Relaxed point defects in Hg2BeTe3 (Cmc21)

Each is one defect in a periodic cell, named by the atoms that it adds and removes. Nearby atoms may have rearranged, and its site needn't be the most stable one. Unless it was free, the lattice is the bulk crystal's, which may come from another functional.

One interstitial Si atom (Be12Hg24SiTe36), relaxed in r2SCAN+rVV10 with the lattice free:
73
Lattice="-13.1412 0.0271 0.0329 0.0358 -0.0701 -14.3801 -19.7422 -11.3503 21.5638" pbc="T T T"
Be -6.354 -1.311 -10.87
Hg -14.308 -0.906 -10.563
Si -11.848 -0.491 -10.206
Te -6.605 -1.016 -8.405
Te -15.226 -1.469 -7.939
Te -11.213 -1.153 -7.748
Hg -8.717 -2.512 -7.301
Be -13.189 -2.552 -7.206
Hg -4.645 -2.635 -7.175
Te -13.14 -2.801 -4.745
Te -8.566 -2.397 -4.432
Te -4.564 -2.339 -4.39
Hg -8.796 -5.106 -3.663
Be -13.194 -5.003 -3.695
Be -6.577 -1.194 -3.652
Hg -11.031 -1.336 -3.55
Hg -15.162 -1.199 -3.586
Hg -17.65 -4.992 -3.513
Te -13.18 -4.822 -1.24
Te -6.562 -0.968 -1.184
Te -21.775 -5.224 -0.81
Te -15.175 -1.408 -0.797
Te -17.785 -5.16 -0.716
Te -11.23 -1.345 -0.715
Hg -8.719 -2.504 -0.25
Hg -11.13 -6.361 -0.058
Be -13.22 -2.679 -0.087
Be -19.781 -6.391 -0.014
Hg -15.245 -6.233 0.072
Hg -4.554 -2.487 0.173
Te -13.292 -3.034 2.264
Te -19.629 -6.626 2.461
Te -7.889 -2.876 2.506
Te -11.25 -6.288 2.764
Te -15.213 -6.271 2.87
Te -4.212 -2.139 2.91
Hg -10.263 -1.824 3.097
Be -13.226 -5.051 3.512
Hg -17.656 -4.819 3.488
Hg -24.238 -8.964 3.591
Be -19.676 -8.776 3.616
Hg -21.871 -5.41 3.648
Hg -28.398 -8.931 3.675
Te -13.16 -4.683 5.991
Te -19.734 -8.567 6.093
Te -17.797 -5.179 6.337
Te -24.333 -9.017 6.408
Te -21.795 -5.161 6.427
Te -28.311 -8.964 6.498
Be -26.325 -10.206 7.141
Be -19.773 -6.342 7.143
Hg -11.18 -6.336 7.144
Hg -15.251 -6.214 7.115
Hg -21.808 -10.175 7.165
Hg -17.664 -10.102 7.337
Te -26.355 -10.457 9.615
Te -19.778 -6.359 9.617
Te -21.767 -9.794 9.959
Te -11.288 -6.198 9.959
Te -15.224 -6.083 9.952
Te -17.767 -9.62 10.175
Be -19.855 -8.493 10.717
Hg -24.324 -8.895 10.816
Hg -28.174 -8.71 10.845
Te -19.869 -8.478 13.225
Te -24.352 -8.995 13.623
Te -28.267 -8.875 13.641
Be -26.34 -10.196 14.342
Hg -21.842 -10.18 14.397
Hg -17.681 -9.676 14.496
Te -26.375 -10.37 16.816
Te -21.713 -9.871 17.2
Te -17.792 -9.976 17.267
